Relaxed structures: I-42d MgSiAs2(110) on I-42d CuGaSe2(110)

2 cells of MgSiAs2(110) on 2 of CuGaSe2(110), with [1-11] along [1-11]; the film is strained by +2.5% and −4.3% in the plane and +1.3% along its normal. The learned potential PET-MAD placed the film on the substrate, for up to three pairs of terminations. DFT then relaxed up to 6 Å on each side of the interface, with the rest of the substrate held and the rest of the film rigid, and the same atoms of each slab alone.

The interface (44 As, 24 Cu, 24 Ga, 22 Mg, 48 Se and 22 Si atoms), relaxed in r2SCAN+rVV10:
184
Lattice="6.7912 0 0 2.4254 12.8617 0 0 0 60.48" pbc="T T F"
Se 3.39 2.473 7.336
Se 7.999 8.904 7.336
Se 5.645 5.7 7.678
Se 3.462 12.131 7.678
Ga 3.076 0.388 8.256
Cu 5.298 3.41 8.281
Ga 7.685 6.819 8.256
Cu 3.115 9.841 8.281
Cu 2.5 3.028 9.478
Cu 7.108 9.459 9.478
Ga 6.724 0.004 9.675
Se 6.889 2.422 9.69
Se 2.306 5.522 9.686
Ga 4.541 6.434 9.675
Se 4.706 8.853 9.69
Se 6.915 11.953 9.686
Se 3.437 2.401 11.622
Ga 5.724 3.226 11.646
Cu 7.997 6.423 11.631
Se 8.046 8.832 11.622
Ga 3.541 9.657 11.646
Cu 5.814 12.854 11.631
Se 5.72 5.647 11.666
Se 3.537 12.078 11.666
Cu 0 0 13.624
Se 6.813 2.399 13.64
Ga 2.304 3.215 13.624
Se 2.343 5.639 13.609
Cu 4.608 6.431 13.624
Se 4.63 8.83 13.64
Ga 6.912 9.646 13.624
Se 6.952 12.07 13.609
Ga 3.396 0 15.602
Se 3.435 2.424 15.618
Cu 5.7 3.215 15.602
Se 5.721 5.615 15.587
Ga 1.213 6.431 15.602
Se 8.043 8.855 15.618
Cu 3.517 9.646 15.602
Se 3.538 12.045 15.587
Ga 0 0 17.58
Se 6.831 2.424 17.565
Cu 2.304 3.215 17.58
Se 2.326 5.615 17.596
Ga 4.608 6.431 17.58
Se 4.647 8.855 17.565
Cu 6.912 9.646 17.58
Se 6.934 12.045 17.596
Se 3.417 2.399 19.543
Se 8.025 8.83 19.543
Cu 3.396 0 19.558
Ga 5.7 3.215 19.558
Se 5.739 5.639 19.573
Cu 1.213 6.431 19.558
Ga 3.517 9.646 19.558
Se 3.556 12.07 19.573
Cu 0 0 21.536
Ga 2.304 3.215 21.536
Se 2.343 5.639 21.521
Cu 4.608 6.431 21.536
Ga 6.912 9.646 21.536
Se 6.952 12.07 21.521
Se 6.813 2.399 21.551
Se 4.63 8.83 21.551
Ga 3.396 0 23.514
Se 3.435 2.424 23.529
Cu 5.7 3.215 23.514
Se 5.721 5.615 23.499
Ga 1.213 6.431 23.514
Se 8.043 8.855 23.529
Cu 3.517 9.646 23.514
Se 3.538 12.045 23.499
Se 4.758 8.873 25.416
Se 6.744 2.413 25.468
Cu 2.229 3.174 25.473
Se 2.338 5.579 25.485
Ga 4.608 6.454 25.481
Cu 6.995 9.712 25.487
Ga 2.425 12.853 25.503
Se 6.915 12.082 25.575
Se 8.278 8.778 27.275
Ga 5.441 3.2 27.367
Cu 7.967 6.407 27.413
Ga 3.734 9.677 27.438
Se 3.185 2.347 27.515
Se 5.701 5.617 27.456
Se 3.562 12.078 27.514
Cu 5.864 12.808 27.657
Se 6.469 2.407 29.328
Se 5.017 8.832 29.339
Ga 7.431 9.58 29.321
Se 2.251 5.551 29.396
Cu 4.625 6.447 29.426
Ga 2.035 3.115 29.561
Se 7.09 12.001 29.585
Cu 2.569 12.784 29.581
As 1.786 8.715 31.34
Si 1.417 0.005 31.425
Si 2.374 6.452 31.558
As 4.674 5.734 31.74
As 1.933 2.264 31.779
Mg 5.986 8.952 31.787
As 5.96 11.699 31.821
Mg 6.235 3.352 31.85
As 1.202 5.607 33.426
As 2.826 12.118 33.48
Mg 2.814 9.566 33.604
Si 7.35 12.702 33.568
As 4.75 2.199 33.763
Si 5.754 6.31 33.751
Mg 2.429 3.328 34.01
As 5.242 8.54 34.148
As 6.336 11.892 35.561
As 4.953 5.273 35.69
Mg 2.48 6.295 35.75
Si 5.455 2.988 35.84
Si 6.494 9.572 35.845
Mg 3.833 12.709 35.796
As 0.938 2.413 35.973
As 1.949 8.838 35.96
As 4.226 2.393 37.777
As 5.439 8.824 37.777
Si 1.961 3.068 37.924
Mg 5.975 6.274 37.943
Si 3.174 9.499 37.924
Mg 7.187 12.705 37.943
As 1.663 5.382 38.088
As 2.876 11.813 38.088
As 1.057 2.167 39.892
As 2.27 8.598 39.892
Mg 5.37 3.061 40.039
Mg 6.582 9.492 40.039
Si 2.567 6.285 40.056
Si 3.78 12.716 40.056
As 4.831 5.61 40.203
As 6.043 12.04 40.203
As 1.437 5.609 42.004
As 2.649 12.039 42.004
Mg 1.973 3.059 42.17
Si 5.963 6.284 42.151
Mg 3.185 9.49 42.17
Si 7.176 12.714 42.151
As 4.452 2.167 42.315
As 5.665 8.597 42.315
As 5.059 5.382 44.119
As 6.272 11.813 44.119
Si 5.356 3.069 44.283
Mg 2.58 6.277 44.266
Si 6.569 9.5 44.283
Mg 3.793 12.707 44.266
As 0.829 2.394 44.43
As 2.042 8.825 44.43
As 4.226 2.393 46.231
As 5.439 8.824 46.231
Si 1.961 3.068 46.378
Mg 5.975 6.274 46.397
Si 3.174 9.499 46.378
Mg 7.187 12.705 46.397
As 1.663 5.382 46.542
As 2.876 11.813 46.542
As 1.07 2.172 48.362
As 2.283 8.603 48.362
Mg 5.355 3.05 48.489
Si 2.597 6.287 48.486
Mg 6.568 9.481 48.489
Si 3.809 12.718 48.486
As 4.858 5.611 48.666
As 6.071 12.042 48.666
As 1.454 5.597 50.402
As 2.666 12.028 50.402
Si 5.986 6.284 50.642
Si 7.199 12.714 50.642
Mg 1.917 3.059 50.722
Mg 3.13 9.49 50.722
As 4.425 2.176 50.801
As 5.638 8.607 50.801
Si 5.858 3.198 52.303
Si 7.071 9.629 52.303
Mg 1.635 0.066 52.387
Mg 2.847 6.496 52.387
As 5.316 5.441 52.732
As 6.529 11.872 52.732
As 1.003 2.498 53.154
As 2.216 8.929 53.154

The strained slab of I-42d MgSiAs2(110) alone (44 As, 22 Mg and 22 Si atoms), relaxed in r2SCAN+rVV10:
88
Lattice="6.7912 0 0 2.4254 12.8617 0 0 0 35.84" pbc="T T F"
As 1.198 2.312 6.907
As 2.411 8.742 6.907
As 4.919 5.852 7.364
As 6.132 12.282 7.364
Mg 5.653 3.281 7.67
Mg 6.866 9.711 7.67
Si 1.55 0.303 7.795
Si 2.762 6.734 7.794
As 1.408 5.564 9.268
As 2.621 11.994 9.268
Mg 1.95 2.983 9.385
Si 5.937 6.31 9.43
Mg 3.163 9.414 9.385
Si 7.15 12.74 9.43
As 4.441 2.19 9.675
As 5.654 8.621 9.674
As 5.054 5.406 11.423
As 6.267 11.837 11.423
Si 5.35 3.093 11.624
Mg 2.555 6.246 11.573
Si 6.563 9.524 11.623
Mg 3.768 12.677 11.573
As 0.819 2.396 11.723
As 2.032 8.827 11.722
As 4.208 2.392 13.545
As 5.421 8.822 13.545
Si 1.943 3.067 13.692
Mg 5.957 6.273 13.71
Si 3.156 9.497 13.692
Mg 7.169 12.704 13.71
As 1.645 5.38 13.856
As 2.858 11.811 13.856
As 1.039 2.165 15.659
As 2.252 8.596 15.659
Mg 5.352 3.059 15.806
Si 2.549 6.283 15.824
Mg 6.565 9.49 15.806
Si 3.762 12.714 15.824
As 4.813 5.608 15.97
As 6.026 12.039 15.97
As 1.419 5.607 17.771
As 2.631 12.038 17.771
Mg 1.955 3.057 17.937
Si 5.945 6.282 17.919
Mg 3.167 9.488 17.937
Si 7.158 12.713 17.919
As 4.435 2.165 18.082
As 5.647 8.596 18.082
As 5.041 5.381 19.886
As 6.254 11.812 19.886
Mg 2.563 6.275 20.033
Mg 3.775 12.706 20.033
Si 5.339 3.068 20.051
Si 6.551 9.499 20.051
As 0.811 2.393 20.197
As 2.024 8.823 20.197
As 4.208 2.392 21.998
As 5.421 8.822 21.998
Si 1.943 3.067 22.145
Si 3.156 9.497 22.145
Mg 5.957 6.273 22.164
Mg 7.169 12.704 22.164
As 1.645 5.38 22.309
As 2.858 11.811 22.309
As 1.052 2.171 24.13
As 2.265 8.601 24.13
Mg 5.337 3.049 24.257
Si 2.579 6.286 24.253
Mg 6.55 9.479 24.257
Si 3.792 12.716 24.253
As 4.84 5.61 24.433
As 6.053 12.04 24.433
As 1.436 5.596 26.17
As 2.648 12.026 26.17
Si 5.968 6.282 26.409
Si 7.181 12.713 26.409
Mg 1.9 3.058 26.489
Mg 3.112 9.489 26.489
As 4.408 2.174 26.568
As 5.62 8.605 26.568
Si 5.84 3.197 28.07
Si 7.053 9.627 28.07
Mg 1.617 0.064 28.154
Mg 2.829 6.495 28.154
As 5.298 5.439 28.499
As 6.511 11.87 28.499
As 0.985 2.497 28.921
As 2.198 8.927 28.921
